Relaxed surfaces of Ti5Al2C3 (R-3m)

Miller indices refer to the conventional cell with roughly a = 3.1 Å, c = 48.6 Å. A slab's termination, or an adsorbate's site, needn't be the most stable one. Unless it was free, the lattice is the bulk crystal's, which may come from another functional.

A (01-12) slab (8 Al, 12 C and 20 Ti atoms), relaxed in RPBE:
40
Lattice="3.0933 0 0 0 16.4217 0 0 0 26.9914" pbc="T T F"
Al 0 4.629 7.757
Ti 1.547 2.247 8.138
Ti 1.547 6.852 8.64
C 0 1.044 8.713
C 0 7.987 9.443
Ti 1.547 16.156 9.615
Al 1.547 4.367 10.148
C 0 14.732 10.19
Ti 1.547 8.957 10.537
Ti 0 2.005 10.671
Ti 1.547 13.604 10.983
Ti 0 6.569 11.149
C 1.547 0.796 11.434
Al 0 11.16 11.725
C 1.547 7.629 12.167
Ti 0 15.849 12.18
Al 0 4.092 12.732
C 1.547 14.449 12.897
Ti 0 8.665 13.171
Ti 1.547 1.687 13.331
Ti 0 13.278 13.66
Ti 1.547 6.3 13.82
C 0 0.516 14.095
Al 1.547 10.873 14.26
C 0 7.336 14.824
Ti 1.547 15.538 14.812
Al 1.547 3.805 15.267
C 0 14.169 15.557
Ti 1.547 8.396 15.843
Ti 0 1.361 16.008
Ti 1.547 12.96 16.32
Ti 0 6.008 16.454
C 1.547 0.233 16.801
Al 0 10.598 16.844
Ti 0 15.23 17.376
C 1.547 6.979 17.548
C 1.547 13.921 18.278
Ti 0 8.113 18.351
Ti 0 12.718 18.854
Al 1.547 10.336 19.234

A (01-12) slab with Cl added as an adsorbate (16 Al, 24 C, 1 Cl and 40 Ti atoms), relaxed in RPBE with the first 40 atoms held:
81
Lattice="6.1865 0 0 0 16.4217 0 0 0 26.9914" pbc="T T F"
Al 0 4.629 6.507
Al 3.093 4.629 6.507
Ti 1.547 2.247 6.888
Ti 4.64 2.247 6.888
Ti 1.547 6.852 7.39
Ti 4.64 6.852 7.39
C 0 1.044 7.463
C 3.093 1.044 7.463
C 0 7.987 8.193
C 3.093 7.987 8.193
Ti 1.547 16.156 8.365
Ti 4.64 16.156 8.365
Al 1.547 4.367 8.898
Al 4.64 4.367 8.898
C 0 14.732 8.94
C 3.093 14.732 8.94
Ti 1.547 8.957 9.287
Ti 4.64 8.957 9.287
Ti 0 2.005 9.421
Ti 3.093 2.005 9.421
Ti 1.547 13.604 9.733
Ti 4.64 13.604 9.733
Ti 0 6.569 9.899
Ti 3.093 6.569 9.899
C 1.547 0.796 10.184
C 4.64 0.796 10.184
Al 0 11.16 10.475
Al 3.093 11.16 10.475
C 1.547 7.629 10.917
C 4.64 7.629 10.917
Ti 0 15.849 10.93
Ti 3.093 15.849 10.93
Al 0 4.092 11.482
Al 3.093 4.092 11.482
C 1.547 14.449 11.647
C 4.64 14.449 11.647
Ti 0 8.665 11.921
Ti 3.093 8.665 11.921
Ti 1.547 1.687 12.081
Ti 4.64 1.687 12.081
Ti 0.001 13.279 12.412
Ti 3.092 13.279 12.412
Ti 1.547 6.305 12.573
Ti 4.64 6.302 12.57
C 0 0.516 12.844
C 3.093 0.516 12.844
Al 1.547 10.876 13.019
Al 4.64 10.875 13.004
C 0.003 7.337 13.578
C 3.091 7.337 13.578
Ti 1.547 15.538 13.559
Ti 4.64 15.541 13.559
Al 1.547 3.803 14.015
Al 4.64 3.802 14.016
C 0.004 14.169 14.309
C 3.089 14.169 14.309
Ti 1.547 8.404 14.613
Ti 4.64 8.385 14.591
Ti 3.095 1.362 14.758
Ti 6.185 1.362 14.758
Ti 1.547 12.953 15.09
Ti 4.64 12.968 15.061
Ti 0.002 5.998 15.202
Ti 3.091 5.998 15.202
C 1.547 0.237 15.542
C 4.64 0.237 15.55
Al 3.144 10.614 15.581
Al 6.136 10.614 15.581
Ti 0.005 15.232 16.125
Ti 3.088 15.232 16.125
C 1.547 6.939 16.31
C 4.64 6.963 16.288
C 4.64 13.928 16.971
Ti 0.002 8.092 17.092
Ti 3.091 8.092 17.092
C 1.547 13.942 17.065
Ti 3.107 12.748 17.64
Ti 6.173 12.748 17.64
Al 1.547 10.332 17.872
Al 4.64 10.167 17.965
Cl 4.64 12.031 19.623

A (01-12) slab with Cl added as an adsorbate (16 Al, 24 C, 1 Cl and 40 Ti atoms), relaxed in RPBE with the first 40 atoms held:
81
Lattice="6.1865 0 0 0 16.4217 0 0 0 26.9914" pbc="T T F"
Al 0 4.629 6.507
Al 3.093 4.629 6.507
Ti 1.547 2.247 6.888
Ti 4.64 2.247 6.888
Ti 1.547 6.852 7.39
Ti 4.64 6.852 7.39
C 0 1.044 7.463
C 3.093 1.044 7.463
C 0 7.987 8.193
C 3.093 7.987 8.193
Ti 1.547 16.156 8.365
Ti 4.64 16.156 8.365
Al 1.547 4.367 8.898
Al 4.64 4.367 8.898
C 0 14.732 8.94
C 3.093 14.732 8.94
Ti 1.547 8.957 9.287
Ti 4.64 8.957 9.287
Ti 0 2.005 9.421
Ti 3.093 2.005 9.421
Ti 1.547 13.604 9.733
Ti 4.64 13.604 9.733
Ti 0 6.569 9.899
Ti 3.093 6.569 9.899
C 1.547 0.796 10.184
C 4.64 0.796 10.184
Al 0 11.16 10.475
Al 3.093 11.16 10.475
C 1.547 7.629 10.917
C 4.64 7.629 10.917
Ti 0 15.849 10.93
Ti 3.093 15.849 10.93
Al 0 4.092 11.482
Al 3.093 4.092 11.482
C 1.547 14.449 11.647
C 4.64 14.449 11.647
Ti 0 8.665 11.921
Ti 3.093 8.665 11.921
Ti 1.547 1.687 12.081
Ti 4.64 1.687 12.081
Ti 0 13.278 12.413
Ti 3.094 13.277 12.413
Ti 1.547 6.303 12.572
Ti 4.64 6.303 12.572
C 0 0.514 12.843
C 3.093 0.515 12.844
Al 1.548 10.877 12.999
Al 4.638 10.878 13.001
C 0 7.337 13.577
C 3.093 7.337 13.576
Ti 1.547 15.541 13.555
Ti 4.64 15.541 13.555
Al 1.542 3.807 14.018
Al 4.644 3.807 14.018
C 0 14.167 14.319
C 3.094 14.167 14.314
Ti 1.546 8.398 14.599
Ti 4.64 8.396 14.598
Ti 0 1.363 14.756
Ti 3.093 1.365 14.754
Ti 1.55 12.962 15.082
Ti 4.637 12.963 15.089
Ti 0 6.008 15.204
Ti 3.093 6.007 15.203
C 1.547 0.236 15.544
C 4.64 0.237 15.543
Al 3.096 10.614 15.519
Al 6.184 10.617 15.519
Ti 0 15.235 16.122
Ti 3.094 15.241 16.128
C 1.547 6.969 16.305
C 4.639 6.969 16.304
C 1.555 13.929 16.995
C 4.632 13.93 17.015
Ti 3.094 8.103 17.094
Ti 6.186 8.102 17.097
Ti 3.091 12.779 17.662
Al 1.55 10.337 17.829
Al 4.635 10.347 17.845
Ti 0.01 12.815 17.813
Cl 0.167 13.026 20.09
